Relaxed point defects in NiSi3P4 (I-42m)

Each is one defect in a periodic cell, named by the atoms that it adds and removes. Nearby atoms may have rearranged, and its site needn't be the most stable one. Unless it was free, the lattice is the bulk crystal's, which may come from another functional.

One Si vacancy (Ni6P24Si17, charge -2), loosely relaxed in r2SCAN:
47
Lattice="2.585 -7.755 -5.184 2.585 7.755 -5.184 7.755 -2.585 5.184" pbc="T T T"
Si 5.193 -2.596 -7.769
P 3.932 1.404 -6.549
P 3.851 -3.854 -6.406
P 6.506 -1.322 -6.415
Ni 2.591 -7.747 -5.182
Ni 7.754 -2.596 -5.181
Si 5.069 0.013 -5.244
Ni 2.592 2.567 -5.182
Si 5.157 -5.243 -5.126
P 9.009 -1.33 -3.954
P 6.486 1.311 -3.984
P 3.862 3.842 -3.984
P 3.812 -6.487 -3.896
P 6.492 -3.837 -3.931
P 11.682 -3.841 -3.927
P 3.83 -1.357 -3.937
Si 5.142 -7.729 -2.649
Si 7.733 -5.165 -2.578
Si 2.595 -0.003 -2.584
Si 7.754 0.001 -2.615
Si 5.192 2.58 -2.633
Si 5.124 -2.63 -2.527
Si 10.377 -2.535 -2.522
P 3.816 -3.978 -1.362
P 9.106 1.248 -1.256
P 9.069 -9.057 -1.207
P 6.392 -6.423 -1.247
P 9.093 -3.936 -1.232
P 1.248 -1.253 -1.235
P 6.423 -1.254 -1.249
P 3.942 1.269 -1.249
P 6.422 3.913 -1.236
Ni 10.331 -5.2 0.007
Ni 5.155 -5.15 -0.007
Si 2.669 -2.609 -0.048
Si 7.747 -2.594 0.001
Ni 5.186 0.008 0.003
Si 7.773 2.578 0.003
Si 7.767 -7.656 0.072
P 6.373 -3.886 1.24
P 9.096 -1.26 1.243
P 6.42 1.261 1.243
P 3.925 -1.238 1.256
P 9.123 -6.462 1.35
Si 7.77 -5.182 2.526
Si 5.164 -2.551 2.613
Si 7.759 0.001 2.6

One Si vacancy (Ni6P24Si17, charge -4), relaxed in r2SCAN:
47
Lattice="2.585 -7.755 -5.184 2.585 7.755 -5.184 7.755 -2.585 5.184" pbc="T T T"
Si 5.184 -2.601 -7.769
P 3.901 1.378 -6.512
P 3.856 -3.868 -6.387
P 6.504 -1.315 -6.428
Si 5.075 0.008 -5.253
Ni 7.75 -2.594 -5.181
Ni 2.588 7.741 -5.19
Si 5.143 -5.272 -5.116
P 9.018 -1.331 -3.955
P 6.497 1.318 -3.992
P 3.856 3.85 -3.99
P 3.781 -6.455 -3.866
P 6.485 -3.841 -3.935
P 11.686 -3.837 -3.932
P 3.836 -1.354 -3.939
Si 5.135 -7.705 -2.676
Si 7.733 -5.161 -2.571
Si 2.59 -0.014 -2.586
Si 7.762 0.003 -2.612
Si 5.184 2.585 -2.64
Si 5.113 -2.63 -2.521
Si 10.384 -2.547 -2.52
P 3.823 -3.966 -1.346
P 6.44 -1.257 -1.254
P 9.105 1.269 -1.255
P 9.072 -9.057 -1.178
P 6.391 -6.421 -1.239
P 9.092 -3.925 -1.233
P 1.245 -1.27 -1.247
P 3.938 1.262 -1.244
P 6.421 3.915 -1.235
Si 2.673 -2.603 -0.077
Ni 10.337 -5.185 -0.002
Ni 5.153 -5.137 0.001
Si 7.753 -2.593 0.001
Ni 5.198 -0.001 0.002
Ni 10.328 -0.006 0.002
Si 7.774 2.582 -0.004
Si 7.771 -7.651 0.059
P 6.39 -3.897 1.246
P 9.094 -1.247 1.247
P 6.424 1.262 1.247
P 9.128 -6.484 1.339
P 3.924 -1.244 1.252
Si 7.795 -5.189 2.497
Si 5.173 -2.547 2.612
Si 7.757 -0.007 2.619

One Si vacancy (Ni6P24Si17, charge -3, atomic moments summing to 0.7 μB), loosely relaxed in r2SCAN:
47
Lattice="2.585 -7.755 -5.184 2.585 7.755 -5.184 7.755 -2.585 5.184" pbc="T T T"
Si 5.189 -2.602 -7.767
P 3.918 1.39 -6.528
P 3.85 -3.861 -6.395
P 6.502 -1.321 -6.42
Ni 7.75 -2.595 -5.181
Si 5.07 0.009 -5.249
Si 5.155 -5.253 -5.129
P 9.012 -1.333 -3.954
P 6.49 1.31 -3.987
P 3.858 3.847 -3.987
P 3.808 -6.475 -3.888
P 6.487 -3.837 -3.933
P 11.679 -3.844 -3.926
P 3.832 -1.357 -3.938
Si 5.139 -7.723 -2.657
Si 7.733 -5.162 -2.576
Si 2.592 -0.008 -2.587
Si 7.759 0.002 -2.613
Si 5.188 2.583 -2.637
Si 5.119 -2.628 -2.524
Si 10.378 -2.539 -2.517
P 3.822 -3.97 -1.351
P 6.432 -1.254 -1.251
P 9.103 1.261 -1.254
P 9.07 -9.054 -1.199
P 6.395 -6.426 -1.242
P 9.092 -3.931 -1.234
P 1.245 -1.26 -1.241
P 3.941 1.264 -1.249
P 6.421 3.916 -1.237
Si 2.671 -2.605 -0.06
Ni 5.156 -5.15 -0.003
Ni 10.332 -5.193 0.003
Si 7.75 -2.592 -0.002
Ni 0.003 0 0.002
Ni 5.193 0.005 0.002
Ni 10.337 -0.008 0.002
Si 7.77 2.581 -0.003
Si 7.771 -7.654 0.072
P 6.379 -3.889 1.24
P 9.098 -1.254 1.241
P 6.422 1.261 1.246
P 3.924 -1.238 1.253
P 9.129 -6.474 1.352
Si 7.778 -5.186 2.508
Si 5.167 -2.548 2.61
Si 7.762 -0.002 2.605

One P vacancy (Ni6P23Si18, charge +1), loosely relaxed in r2SCAN:
47
Lattice="2.585 -7.755 -5.184 2.585 7.755 -5.184 7.755 -2.585 5.184" pbc="T T T"
Si 7.57 -0.052 -8.008
Si 5.135 2.377 -8.014
Si 5.206 -2.603 -7.748
P 3.817 -3.844 -6.438
P 6.539 -1.369 -6.411
P 3.818 1.348 -6.429
Si 4.905 -5.427 -5.173
Si 5.146 -0.029 -5.202
Si 10.264 0.028 -5.195
Ni 2.581 2.596 -5.169
Ni 7.709 -2.694 -5.145
Ni 3.308 -7.029 -4.476
P 6.347 -3.988 -4.009
P 3.786 -1.378 -3.99
P 8.949 -1.357 -3.962
P 6.492 1.32 -3.97
P 3.865 3.84 -3.953
P 11.825 -3.704 -3.91
Si 7.689 -5.196 -2.639
Si 5.13 -2.65 -2.646
Si 10.314 -2.572 -2.586
Si 2.622 0.013 -2.613
Si 7.725 -0.005 -2.598
Si 5.183 2.581 -2.595
P 6.319 -6.497 -1.369
P 3.863 -4.026 -1.366
P 9.048 -3.952 -1.286
P 6.384 -1.293 -1.276
P 3.908 1.253 -1.243
P 9.091 1.264 -1.232
P 6.451 3.918 -1.24
P 9.212 -9.016 -1.12
P 1.321 -1.135 -1.111
Ni 5.159 -5.197 -0.051
Ni 10.285 -5.2 -0.042
Si 2.658 -2.629 -0.014
Si 7.742 -2.602 -0.034
Ni 5.201 0.021 -0.032
Si 7.83 2.649 0.009
P 9.044 -6.405 1.243
P 6.407 -3.943 1.209
P 3.997 -1.259 1.228
P 9.085 -1.268 1.221
P 6.436 1.29 1.2
Si 5.25 -2.581 2.641
Si 7.772 0.049 2.555
Si 7.758 -5.108 2.651

One P vacancy (Ni6P23Si18, charge -1, atomic moments summing to 1.4 μB), loosely relaxed in r2SCAN:
47
Lattice="2.585 -7.755 -5.184 2.585 7.755 -5.184 7.755 -2.585 5.184" pbc="T T T"
Si 5.149 2.381 -7.994
Si 5.191 -2.571 -7.76
P 3.851 -3.839 -6.45
P 6.543 -1.37 -6.41
P 3.801 1.352 -6.41
Si 4.927 -5.422 -5.198
Si 5.15 -0.031 -5.23
Si 10.284 0.025 -5.207
Ni 7.717 -2.68 -5.144
Ni 3.407 -6.933 -4.351
P 6.372 -3.98 -4.011
P 3.801 -1.371 -3.992
P 8.965 -1.36 -3.964
P 6.497 1.313 -3.981
P 3.848 3.848 -3.961
P 11.77 -3.724 -3.923
Si 4.987 -7.773 -2.812
Si 7.687 -5.204 -2.632
Si 5.135 -2.661 -2.643
Si 10.321 -2.576 -2.574
Si 2.628 0.003 -2.608
Si 7.732 -0.009 -2.603
Si 5.188 2.583 -2.615
P 6.332 -6.498 -1.347
P 3.854 -4.023 -1.348
P 9.045 -3.951 -1.272
P 6.393 -1.293 -1.272
P 3.925 1.271 -1.262
P 9.171 -9.032 -1.161
P 1.31 -1.18 -1.164
P 9.089 1.262 -1.227
P 6.441 3.924 -1.241
Ni 5.156 -5.199 -0.047
Ni 10.298 -5.196 -0.04
Si 2.645 -2.622 -0.034
Si 7.733 -2.609 -0.021
Ni 5.191 0 -0.031
Ni 10.317 0.009 0.028
Si 7.806 2.635 0.004
P 9.042 -6.41 1.246
P 6.394 -3.955 1.217
P 3.971 -1.278 1.236
P 9.073 -1.266 1.236
P 6.429 1.269 1.197
Si 7.761 -5.128 2.619
Si 5.229 -2.577 2.613
Si 7.763 0.044 2.573

One P vacancy (Ni6P23Si18, charge -3), loosely relaxed in r2SCAN:
47
Lattice="2.585 -7.755 -5.184 2.585 7.755 -5.184 7.755 -2.585 5.184" pbc="T T T"
Si 5.101 -2.601 -7.776
P 6.531 -1.354 -6.466
P 3.89 1.366 -6.462
P 3.915 -3.912 -6.436
Si 5.207 -0.022 -5.237
Ni 2.616 2.611 -5.225
Ni 7.651 -2.717 -5.138
Si 4.162 -6.171 -4.151
P 11.784 -3.72 -4.013
P 3.865 -1.369 -4.014
P 8.967 -1.388 -3.988
P 6.543 1.346 -4
P 3.849 3.869 -3.956
P 6.244 -4.102 -3.948
Si 5.197 -7.65 -2.637
Si 2.712 -5.132 -2.628
Si 7.74 -5.114 -2.624
Si 5.225 -2.605 -2.629
Si 10.388 -2.56 -2.628
Si 7.77 0.014 -2.629
Si 2.726 0.061 -2.636
Si 5.134 2.509 -2.607
P 9.136 -9.015 -1.296
P 9.126 -3.901 -1.271
P 1.338 -1.186 -1.283
P 6.438 -1.223 -1.262
P 3.843 1.343 -1.256
P 9.113 1.294 -1.266
P 6.41 3.908 -1.272
P 6.496 -6.418 -1.219
P 3.939 -3.844 -1.199
Ni 10.341 -5.186 -0.052
Ni 5.186 0.033 -0.058
Ni 0.117 0.125 -0.071
Si 7.79 -7.762 0.004
Ni 5.223 -5.137 -0.011
Si 2.61 -2.529 0.017
Si 7.804 -2.547 -0.048
Si 7.79 2.645 -0.023
P 9.121 -6.407 1.248
P 6.46 -3.879 1.215
P 3.966 -1.193 1.238
P 9.12 -1.225 1.211
P 6.415 1.308 1.175
Si 7.813 0.134 2.548
Si 7.811 -5.121 2.577
Si 5.187 -2.55 2.576

One P vacancy (Ni6P23Si18, charge -2, atomic moments summing to 0.7 μB), loosely relaxed in r2SCAN:
47
Lattice="2.585 -7.755 -5.184 2.585 7.755 -5.184 7.755 -2.585 5.184" pbc="T T T"
Si 5.14 -2.574 -7.801
P 3.937 -3.899 -6.467
P 6.538 -1.343 -6.455
P 3.885 1.361 -6.465
Ni 2.733 -7.595 -5.229
Si 5.196 -0.019 -5.233
Ni 2.62 2.612 -5.23
Ni 7.629 -2.735 -5.133
Si 4.206 -6.151 -4.128
P 6.214 -4.138 -3.954
P 11.797 -3.708 -4.02
P 3.853 -1.356 -4.004
P 8.949 -1.403 -3.989
P 6.53 1.342 -3.992
P 3.853 3.882 -3.982
Si 5.214 -7.657 -2.622
Si 2.716 -5.142 -2.62
Si 7.731 -5.137 -2.624
Si 5.204 -2.622 -2.634
Si 10.388 -2.562 -2.636
Si 7.769 0.015 -2.63
Si 2.687 0.06 -2.636
Si 5.143 2.547 -2.625
P 9.145 -9.014 -1.283
P 9.126 -3.916 -1.276
P 1.328 -1.179 -1.269
P 6.422 -1.231 -1.274
P 9.117 1.29 -1.271
P 3.841 1.361 -1.267
P 6.409 3.921 -1.271
P 6.489 -6.417 -1.202
P 3.94 -3.853 -1.193
Ni 10.357 -5.213 -0.058
Ni 5.176 0.058 -0.071
Si 7.781 -7.773 0.008
Ni 5.213 -5.141 0.004
Si 7.79 -2.56 -0.03
Si 2.619 -2.52 0.007
Si 7.802 2.655 -0.036
P 6.448 -3.887 1.229
P 3.973 -1.202 1.242
P 9.12 -1.222 1.195
P 6.437 1.319 1.173
P 9.11 -6.427 1.26
Si 7.807 0.11 2.537
Si 7.812 -5.118 2.581
Si 5.196 -2.544 2.586

One interstitial Si atom (Ni6P24Si19, charge +2), loosely relaxed in r2SCAN:
49
Lattice="2.585 -7.755 -5.184 2.585 7.755 -5.184 7.755 -2.585 5.184" pbc="T T T"
Ni 5.168 -0.026 -10.309
Si 5.171 -2.502 -7.839
Si 7.803 -0.025 -7.683
Si 5.109 2.575 -7.664
P 3.891 -3.666 -6.403
P 6.469 -1.339 -6.397
P 3.763 1.288 -6.384
Si 5.915 -4.409 -5.616
Ni 7.556 -2.814 -5.207
Si 5.116 -0.037 -5.157
Ni 7.754 2.562 -5.159
Ni 2.581 -2.616 -5.086
Si 10.306 -0.075 -5.117
Si 5.151 5.161 -5.129
P 11.597 -3.858 -3.969
P 8.884 -1.452 -3.974
P 6.505 1.29 -3.977
P 3.785 3.831 -3.964
P 3.813 -1.354 -3.86
P 3.799 -6.556 -3.684
P 6.479 -3.876 -3.588
Si 5.211 2.586 -2.685
Si 10.275 -2.632 -2.579
Si 7.687 -0.055 -2.581
Si 2.572 0.044 -2.55
Si 10.295 2.539 -2.581
Si 7.761 5.162 -2.579
Si 7.814 -5.237 -2.441
Si 5.099 -2.553 -2.447
P 6.421 3.879 -1.261
P 9.085 -9.088 -1.21
P 1.242 -1.302 -1.225
P 9.052 1.194 -1.242
P 4.036 1.31 -1.208
P 6.44 -6.46 -1.14
P 3.878 -3.936 -1.143
P 9.107 -3.934 -1.136
P 6.386 -1.236 -1.145
Si 1.442 1.459 -0.684
Si 7.736 -2.588 0.045
Ni 10.297 -0.023 0.024
Si 7.711 2.52 -0.006
Ni 5.155 0.032 0.071
P 9.071 -6.479 1.288
P 6.398 -3.942 1.26
P 9.066 -1.251 1.264
P 3.914 -1.25 1.278
P 6.412 1.243 1.318
Si 7.827 0.032 2.652

One interstitial Si atom (Ni6P24Si19, charge +4), loosely relaxed in r2SCAN:
49
Lattice="2.585 -7.755 -5.184 2.585 7.755 -5.184 7.755 -2.585 5.184" pbc="T T T"
Si 5.246 -2.463 -7.886
Si 7.849 -0.102 -7.651
Si 5.179 2.578 -7.567
P 3.999 -3.938 -6.604
P 6.487 -1.358 -6.376
P 3.801 1.287 -6.351
Si 5.345 -5.219 -5.224
Ni 2.612 -2.948 -5.188
Ni 7.761 -2.597 -5.19
Si 5.131 -0.06 -5.155
Ni 7.671 2.598 -5.152
Si 5.115 5.247 -5.152
Si 10.195 0.005 -5.14
P 11.682 -3.714 -4.004
P 3.798 -1.465 -3.969
P 3.819 3.843 -3.966
P 6.557 -3.845 -3.939
P 8.949 -1.373 -3.902
P 6.469 1.286 -3.933
P 3.989 -6.428 -3.785
Si 7.655 5.042 -2.712
Si 7.77 -5.206 -2.595
Si 5.184 -2.627 -2.6
Si 10.333 -2.598 -2.57
Si 2.586 -0.036 -2.626
Si 7.733 -0.004 -2.571
Si 5.159 2.566 -2.617
Si 10.242 2.707 -2.463
P 8.91 -8.988 -1.406
P 6.457 -1.326 -1.25
P 3.996 1.146 -1.282
P 6.379 3.901 -1.258
P 6.37 -6.363 -1.2
P 9.152 -4.055 -1.218
P 3.897 -3.829 -1.163
P 1.198 -1.1 -1.173
P 9.072 1.255 -1.211
Ni 10.31 -9.963 0.01
Si 10.312 -7.744 0.029
Si 7.795 -2.672 -0.041
Ni 5.244 -0.062 -0.011
Ni 10.332 0.01 0.002
Si 7.765 2.634 -0.038
P 6.418 -3.963 1.198
P 9.118 -1.312 1.168
P 3.952 -1.23 1.229
P 6.418 1.292 1.164
P 8.973 -6.479 1.448
Si 7.751 -0.019 2.385

One interstitial Si atom (Ni6P24Si19, charge -2), loosely relaxed in r2SCAN:
49
Lattice="2.585 -7.755 -5.184 2.585 7.755 -5.184 7.755 -2.585 5.184" pbc="T T T"
P 6.078 0.264 -8.578
Si 5.403 -2.11 -7.886
Si 7.961 -0.214 -7.658
P 4.088 -3.453 -6.625
P 3.838 1.347 -6.368
P 6.734 -1.422 -6.168
Si 5.267 -4.934 -5.402
Ni 2.644 -2.565 -5.191
Si 5.253 -0.002 -5.185
Ni 2.582 2.579 -5.126
Si 3.225 -5.748 -4.974
Ni 7.926 -2.701 -4.976
P 11.505 -3.833 -4.027
P 6.543 -3.881 -3.863
P 3.869 -1.311 -3.937
P 9.047 -1.274 -3.882
P 6.519 1.367 -3.933
P 3.802 3.925 -3.945
Si 2.571 -5.288 -2.733
Si 5.18 -2.599 -2.589
Si 10.317 -2.564 -2.559
Si 2.599 0.018 -2.576
Si 7.748 0.033 -2.564
Si 5.119 2.585 -2.628
Si 10.263 2.599 -2.636
Si 7.647 5.069 -2.616
Si 7.797 -5.182 -2.54
P 8.977 -9.126 -1.343
P 3.91 -4.006 -1.329
P 1.247 -1.308 -1.303
P 6.47 -6.437 -1.214
P 9.1 -3.888 -1.173
P 6.427 -1.253 -1.217
P 9.087 1.238 -1.201
P 3.952 1.263 -1.225
P 6.362 3.828 -1.229
Si 2.585 -2.665 -0.086
Ni 10.233 5.097 -0.141
Si 7.808 -7.747 0.023
Ni 5.171 -5.186 -0.033
Ni 5.185 -0.013 0.035
Si 7.653 2.488 0.014
Si 7.76 -2.544 0.069
P 6.366 -3.919 1.219
P 3.956 -1.367 1.176
P 9.084 -6.36 1.278
P 9.069 -1.202 1.353
P 6.44 1.172 1.358
Si 7.889 0.1 2.873

One interstitial Si atom (Ni6P24Si19, charge +3, atomic moments summing to 0.6 μB), loosely relaxed in r2SCAN:
49
Lattice="2.585 -7.755 -5.184 2.585 7.755 -5.184 7.755 -2.585 5.184" pbc="T T T"
Si 5.25 -2.459 -7.893
Si 7.888 -0.119 -7.652
Si 5.181 2.568 -7.641
P 3.987 -3.911 -6.581
P 6.503 -1.36 -6.382
P 3.808 1.299 -6.372
Si 5.305 -5.225 -5.21
Ni 2.589 -2.904 -5.194
Ni 7.761 -2.607 -5.178
Si 5.139 -0.053 -5.173
Ni 7.683 2.588 -5.16
Si 2.571 -5.165 -5.116
Si 10.229 0.011 -5.122
P 11.676 -3.718 -4.005
P 3.799 -1.452 -3.982
P 3.822 3.848 -3.979
P 6.548 -3.858 -3.938
P 8.949 -1.363 -3.907
P 6.468 1.293 -3.937
P 3.995 -6.496 -3.785
Si 7.668 5.055 -2.701
Si 7.766 -5.208 -2.585
Si 5.182 -2.627 -2.608
Si 10.328 -2.59 -2.574
Si 2.586 -0.039 -2.627
Si 7.729 0.001 -2.571
Si 5.152 2.571 -2.619
Si 10.218 2.72 -2.462
P 8.929 -9.005 -1.382
P 3.975 1.166 -1.28
P 6.383 3.901 -1.258
P 6.39 -6.382 -1.191
P 9.137 -4.026 -1.218
P 3.904 -3.86 -1.195
P 6.443 -1.314 -1.249
P 1.21 -1.123 -1.182
P 9.061 1.261 -1.204
Ni 10.32 -10.024 0.004
Si 7.779 -2.656 -0.033
Si 2.551 -2.527 0.01
Ni 5.227 -0.041 -0.016
Ni 10.329 0.009 -0.003
Si 7.75 2.627 -0.023
P 6.404 -3.955 1.203
P 9.115 -1.304 1.178
P 3.963 -1.244 1.225
P 6.412 1.281 1.184
P 8.966 -6.438 1.454
Si 7.764 -0.009 2.425

One interstitial Si atom (Ni6P24Si19, charge -1, atomic moments summing to 0.5 μB), loosely relaxed in r2SCAN:
49
Lattice="2.585 -7.755 -5.184 2.585 7.755 -5.184 7.755 -2.585 5.184" pbc="T T T"
P 6.072 0.294 -8.458
Si 5.293 -2.31 -7.851
Si 5.1 2.58 -7.818
Si 7.952 -0.269 -7.617
P 3.964 -3.628 -6.576
P 3.812 1.345 -6.371
P 6.641 -1.485 -6.189
Si 5.285 -5.002 -5.39
Ni 2.617 -2.582 -5.205
Si 5.225 -0.011 -5.197
Ni 2.573 2.598 -5.15
Ni 7.902 -2.714 -5.014
Si 3.317 -5.783 -4.706
P 11.552 -3.835 -4.009
P 3.854 -1.325 -3.958
P 6.523 1.354 -3.955
P 3.813 3.896 -3.966
P 6.534 -3.891 -3.875
P 9.036 -1.291 -3.913
Si 7.765 -5.209 -2.551
Si 5.171 -2.603 -2.604
Si 10.316 -2.569 -2.575
Si 2.606 0.018 -2.603
Si 7.753 0.029 -2.585
Si 5.172 2.609 -2.646
Si 10.266 2.644 -2.604
Si 7.758 5.156 -2.599
P 3.917 -3.965 -1.281
P 1.273 -1.269 -1.281
P 3.972 1.268 -1.276
P 6.423 3.886 -1.259
P 9.099 -9.023 -1.248
P 6.452 -6.452 -1.201
P 9.093 -3.916 -1.212
P 6.425 -1.26 -1.248
P 9.088 1.255 -1.22
Ni 10.292 5.127 -0.079
Ni 5.182 -5.172 -0.02
Si 2.603 -2.621 -0.046
Si 7.755 -2.574 0.013
Ni 5.17 -0.018 -0.017
Si 7.682 2.529 -0.018
Si 7.808 -7.701 0.063
P 6.381 -3.901 1.222
P 3.987 -1.335 1.203
P 9.058 -6.307 1.309
P 9.086 -1.234 1.266
P 6.393 1.212 1.252
Si 7.824 0.084 2.621

One interstitial P atom (Ni6P25Si18, charge +1), loosely relaxed in r2SCAN:
49
Lattice="2.585 -7.755 -5.184 2.585 7.755 -5.184 7.755 -2.585 5.184" pbc="T T T"
Si 5.157 -2.523 -7.841
Si 7.912 -0.241 -7.593
Si 4.898 2.772 -7.599
P 3.842 -3.731 -6.495
P 6.455 -1.4 -6.36
P 3.747 1.292 -6.375
Si 5.129 -5.146 -5.298
Ni 2.601 -7.669 -5.184
Si 5.142 -0.005 -5.188
Ni 7.72 2.589 -5.213
Ni 7.733 -2.643 -5.149
Si 10.311 0.021 -5.145
P 4.573 -7.251 -4.293
P 3.116 -5.73 -4.295
P 11.637 -3.78 -3.975
P 3.784 -1.324 -3.966
P 8.946 -1.331 -3.954
P 6.489 1.337 -3.977
P 3.814 3.886 -3.995
P 6.438 -3.885 -3.947
Si 5.17 2.625 -2.669
Si 7.705 -5.182 -2.603
Si 5.126 -2.586 -2.626
Si 10.279 -2.58 -2.606
Si 7.711 0.017 -2.598
Si 2.587 0.062 -2.619
Si 10.226 2.646 -2.618
Si 7.777 5.094 -2.609
P 9.048 -9.049 -1.276
P 9.035 -3.915 -1.25
P 1.231 -1.23 -1.282
P 6.38 -1.249 -1.262
P 3.962 1.319 -1.299
P 6.398 3.914 -1.254
P 6.402 -6.433 -1.212
P 3.882 -3.891 -1.223
P 9.048 1.272 -1.242
Ni 10.296 -5.143 -0.03
Si 7.726 -2.562 -0.023
Si 2.591 -2.538 0.007
Ni 5.17 0.023 -0.034
Ni 10.306 0.041 -0.001
Si 7.723 2.6 -0.014
P 6.376 -3.919 1.179
P 4.042 -1.309 1.25
P 9.059 -1.216 1.228
P 6.387 1.271 1.221
P 8.983 -6.289 1.252
Si 7.752 0.066 2.565

One interstitial P atom (Ni6P25Si18, charge +3), loosely relaxed in r2SCAN:
49
Lattice="2.585 -7.755 -5.184 2.585 7.755 -5.184 7.755 -2.585 5.184" pbc="T T T"
Si 5.295 -2.576 -7.781
Si 7.757 -0.024 -7.751
P 3.992 -4.007 -6.472
P 6.531 -1.324 -6.381
P 3.865 1.409 -6.42
Ni 7.769 -2.587 -5.178
Si 5.173 0.023 -5.208
Ni 7.736 2.581 -5.191
Si 5.171 5.154 -5.194
Si 5.277 -5.294 -5.049
P 11.693 -3.805 -3.964
P 3.823 -1.329 -3.985
P 8.979 -1.288 -3.989
P 6.494 1.342 -3.957
P 3.832 3.813 -3.982
P 3.832 -6.535 -3.904
P 6.529 -3.807 -3.949
Si 7.66 -5.185 -2.591
Si 2.625 -5.126 -2.595
Si 5.162 -2.579 -2.608
Si 10.36 -2.408 -2.619
Si 2.556 -0.02 -2.594
Si 7.76 0.035 -2.619
Si 5.164 2.583 -2.621
Si 7.707 5.132 -2.576
P 10.408 -5.123 -2.322
P 8.962 -3.741 -1.306
P 6.418 -1.221 -1.257
P 9.111 1.249 -1.278
P 9.041 -9.154 -1.209
P 6.382 -6.428 -1.228
P 3.942 -3.9 -1.236
P 1.243 -1.281 -1.242
P 3.938 1.224 -1.247
P 6.379 3.896 -1.239
Ni 10.362 -5.152 -0.186
Si 7.754 2.568 -0.091
Si 7.753 -7.742 -0.025
Ni 0.02 -0.009 0.007
Ni 5.151 -0.032 0.013
Ni 10.32 0.005 -0.009
Si 7.641 -2.502 0.115
P 9.117 -6.4 1.188
P 6.363 -3.935 1.241
P 9.111 -1.244 1.226
P 6.413 1.217 1.23
P 3.897 -1.28 1.262
Si 7.757 -5.156 2.548
Si 7.741 -0.144 2.608

One interstitial P atom (Ni6P25Si18, charge -1), loosely relaxed in r2SCAN:
49
Lattice="2.585 -7.755 -5.184 2.585 7.755 -5.184 7.755 -2.585 5.184" pbc="T T T"
Si 5.327 -2.44 -7.836
P 4.018 -3.713 -6.549
P 3.872 1.375 -6.459
P 6.623 -1.296 -6.4
Ni 7.699 2.503 -5.281
Si 5.169 -5.175 -5.194
Si 5.188 0.003 -5.241
Ni 2.581 -2.738 -5.139
Ni 7.801 -2.605 -5.144
P 11.683 -3.776 -3.973
P 3.831 -1.361 -3.982
P 9.055 -1.317 -3.951
P 6.492 1.309 -3.955
P 3.834 3.836 -3.979
P 6.541 -3.856 -3.938
P 4.026 -6.606 -3.791
Si 2.562 -5.1 -2.781
Si 7.605 4.897 -2.763
Si 5.404 -7.864 -2.562
Si 7.78 -5.171 -2.555
Si 5.196 -2.587 -2.617
Si 10.357 -2.57 -2.571
Si 2.573 -0.019 -2.598
Si 7.787 0.007 -2.598
Si 5.117 2.515 -2.602
Si 10.174 2.805 -2.429
P 3.905 -3.936 -1.315
P 6.512 -6.461 -1.207
P 9.134 -3.937 -1.187
P 6.452 -1.256 -1.242
P 3.905 1.196 -1.224
P 9.059 1.268 -1.172
P 6.339 3.809 -1.236
P 1.212 -1.12 -1.149
Si 2.557 -2.61 -0.081
Ni 10.291 -10.117 0.014
P 10.128 -7.792 0.019
Si 7.902 -7.742 0.044
Si 7.761 -2.598 0.027
Ni 5.194 -0.024 0.014
Ni 10.322 -0.025 0.012
Si 7.711 2.546 0.063
P 6.359 -4.016 1.121
P 3.961 -1.372 1.165
P 9.063 -1.241 1.299
P 6.419 1.201 1.327
P 8.847 -6.167 1.509
Si 7.708 -0.077 2.8
P 6.199 -1.585 3.719

Ni in place of one Si atom (Ni7P24Si17, charge -2), relaxed in r2SCAN:
48
Lattice="2.585 -7.755 -5.184 2.585 7.755 -5.184 7.755 -2.585 5.184" pbc="T T T"
Si 5.221 -2.544 -7.759
Si 7.739 -0.017 -7.799
Si 5.13 2.544 -7.756
P 3.844 -3.809 -6.42
P 6.424 -1.201 -6.416
P 3.916 1.2 -6.413
Si 5.173 -5.176 -5.214
Ni 12.915 -2.587 -5.183
Ni 7.678 -2.535 -5.22
Si 10.323 -0.001 -5.184
Ni 2.663 2.521 -5.205
Si 5.177 5.139 -5.185
Ni 5.168 -0.009 -5.131
P 3.83 -6.495 -3.97
P 3.822 -1.313 -3.98
P 8.958 -1.316 -3.951
P 6.501 1.294 -3.967
P 6.465 -3.823 -3.947
P 11.667 -3.835 -3.94
P 3.857 3.815 -3.929
Si 7.741 -5.149 -2.591
Si 5.069 -2.556 -2.617
Si 10.334 -2.548 -2.604
Si 2.619 -0.074 -2.6
Si 7.718 0.057 -2.596
Si 5.248 2.545 -2.618
P 6.406 -1.259 -1.257
P 9.102 -9.068 -1.23
P 6.409 -6.423 -1.243
P 3.916 -3.959 -1.22
P 9.086 -3.904 -1.238
P 1.244 -1.265 -1.215
P 9.134 1.224 -1.2
P 3.93 1.25 -1.249
P 6.396 3.955 -1.212
Ni 5.211 -5.158 0.019
Ni 10.29 -5.207 -0.003
Si 7.744 -2.573 -0.011
Ni 5.177 0.002 0.006
Si 7.767 2.589 0.001
P 3.937 -1.256 1.233
P 9.11 -1.27 1.242
P 6.413 1.261 1.23
P 9.079 -6.443 1.251
P 6.427 -3.911 1.25
Si 7.77 -5.175 2.601
Si 5.181 -2.571 2.602
Si 7.779 0.024 2.583
